Relaxed surfaces of As2O3 (P-421c)

Miller indices refer to the conventional cell with roughly a = 6.9 Å, c = 8.1 Å. A slab's termination, or an adsorbate's site, needn't be the most stable one. Unless it was free, the lattice is the bulk crystal's, which may come from another functional.

A (001) slab (16 As and 24 O atoms), relaxed in r2SCAN+rVV10:
40
Lattice="6.7351 0 0 0 6.7351 0 0 0 28.6255" pbc="T T F"
O 4.461 2.229 6.915
As 1.477 2.905 6.935
As 5.258 3.83 6.935
O 2.275 4.506 6.915
O 3.368 0 7.54
O 0 3.368 7.853
As 3.845 1.481 8.43
O 2.238 2.285 8.431
O 4.497 4.45 8.431
As 2.89 5.255 8.43
O 5.609 1.089 11.344
O 1.127 5.646 11.344
As 0.476 1.894 11.361
As 6.259 4.842 11.361
O 3.368 0 11.928
O 0 3.368 12.281
As 4.842 0.475 12.848
As 1.894 6.26 12.848
O 1.09 1.127 12.865
O 5.645 5.608 12.865
O 4.457 2.24 15.761
As 1.474 2.892 15.777
As 5.261 3.843 15.777
O 2.278 4.495 15.761
O 3.368 0 16.345
O 0 3.368 16.697
As 3.843 1.474 17.265
O 2.241 2.279 17.281
O 4.494 4.456 17.281
As 2.892 5.261 17.265
O 5.606 1.082 20.195
As 0.478 1.887 20.196
As 6.257 4.848 20.196
O 1.129 5.653 20.195
O 3.368 0 20.772
O 0 3.368 21.085
As 4.845 0.463 21.69
O 1.093 1.138 21.71
O 5.642 5.597 21.71
As 1.89 6.272 21.69
